Relaxed structures: CsSrSbBr6

One point defect at a time was put into CsSrSbBr6: Br vacancy; Sb-on-Br antisite. The perfect cell has 27 atoms. Its lattice was held, and the atoms relaxed.

A neutral Br vacancy in CsSrSbBr6 (P312), 27-atom cell, spin-polarized, relaxed in r2SCAN (VASP):
26
Lattice="7.6491 0 7.9026 -3.8245 6.6243 7.9026 -3.8245 -6.6243 7.9026" pbc="T T T"
Br -1.539 -2.65 5.735
Br -1.597 2.47 5.69
Cs 0.024 -0.214 7.841
Br 1.742 -2.705 9.613
Br 1.673 2.186 10.015
Br -2.398 -4.142 10.147
Br -2.743 4.291 10.342
Br 5.124 0.171 10.391
Br -2.504 0.282 10.491
Sr 0.068 4.188 11.513
Sr 3.724 -2.266 11.716
Sb -0.168 -4.462 11.855
Sr -3.832 -2.122 11.875
Sb 3.894 2.191 11.859
Sb -3.818 2.283 12.039
Br 2.162 -4.289 13.432
Br 2.766 0.132 13.419
Br 2.433 4.127 13.397
Br -1.427 -2.721 13.661
Br -1.566 2.905 13.693
Br -4.494 0.172 13.782
Cs -7.583 0.077 15.671
Cs -0.222 0.193 15.738
Br -3.051 0.087 17.998
Br 1.254 -2.424 18.15
Br 1.595 2.098 18.314

A neutral Br vacancy in CsSrSbBr6 (P312), 27-atom cell, spin-polarized, relaxed in PBEsol (VASP):
26
Lattice="7.5807 0 7.7824 -3.7903 6.5651 7.7824 -3.7903 -6.5651 7.7824" pbc="T T T"
Br -1.567 2.445 5.62
Br -1.528 -2.616 5.671
Cs -0.001 -0.215 7.76
Br 1.689 -2.709 9.481
Br 1.652 2.181 9.857
Br -2.39 -4.117 9.98
Br 5.063 0.157 10.2
Br -2.709 4.26 10.176
Br -2.495 0.273 10.321
Sr 0.069 4.174 11.341
Sr 3.698 -2.242 11.54
Sb -0.142 -4.403 11.639
Sr -3.796 -2.111 11.7
Sb 3.857 2.173 11.68
Sb -3.78 2.265 11.86
Br 2.155 -4.241 13.237
Br 2.751 0.121 13.237
Br 2.409 4.084 13.211
Br -1.407 -2.692 13.454
Br -1.543 2.876 13.5
Br -4.451 0.164 13.592
Cs -0.2 0.167 15.489
Br -3.017 0.091 17.682
Br 1.247 -2.402 17.863
Br 1.566 2.093 18.02
Cs 0.06 0.08 23.208

A neutral Sb-on-Br antisite in CsSrSbBr6 (P312), 27-atom cell, spin-polarized, relaxed in r2SCAN (VASP):
27
Lattice="7.6491 0 7.9026 -3.8245 6.6243 7.9026 -3.8245 -6.6243 7.9026" pbc="T T T"
Br -1.336 -2.483 5.486
Sb 3.158 0.312 5.935
Br -1.797 2.441 5.855
Cs -0.204 -0.218 8.023
Br 1.96 -2.631 9.356
Br 1.711 2.315 9.885
Br -2.667 3.998 10.049
Br 5.14 0.319 10.324
Br -2.733 0.005 10.449
Br -2.589 -4.598 10.668
Sr 0.019 4.223 11.435
Sr 3.822 -2.168 11.555
Sb 3.811 2.248 11.846
Sb -0.059 -4.32 11.898
Sb -3.813 2.186 11.928
Sr -3.903 -2.252 12.113
Br 2.611 0.122 13.241
Br 2.33 -4.084 13.426
Br 2.338 4.139 13.383
Br -1.494 2.644 13.48
Br -1.379 -2.632 13.788
Br -4.577 0.214 13.804
Cs -0.183 0.22 15.779
Br -2.993 0.216 18.102
Br 1.261 -2.34 18.267
Br 1.558 2.07 18.273
Cs 0.009 0.054 23.562

A neutral Sb-on-Br antisite in CsSrSbBr6 (P312), 27-atom cell, spin-polarized, relaxed in PBEsol (VASP):
27
Lattice="7.5807 0 7.7824 -3.7903 6.5651 7.7824 -3.7903 -6.5651 7.7824" pbc="T T T"
Br -1.448 -2.585 5.514
Br -1.774 2.566 5.771
Sb 3.368 0.223 5.934
Cs -0.156 -0.137 7.737
Br 1.726 -2.544 9.368
Br 1.66 2.252 9.77
Br -2.748 4.045 9.938
Br 5.106 0.33 10.149
Br -2.594 0.068 10.285
Br -2.594 -4.722 10.564
Sr -0.034 4.207 11.214
Sr 3.783 -2.128 11.363
Sb -0.046 -4.362 11.701
Sb 3.785 2.269 11.665
Sr -3.802 -2.244 11.815
Sb -3.805 2.166 11.768
Br 2.726 0.14 13.135
Br 2.269 4.147 13.144
Br 2.286 -3.98 13.257
Br -1.551 2.767 13.345
Br -1.416 -2.758 13.611
Br -4.447 0.136 13.594
Cs -0.162 0.159 15.419
Br -2.92 0.188 17.739
Br 1.264 -2.307 17.928
Br 1.484 2.015 17.999
Cs 0.042 0.09 23.134
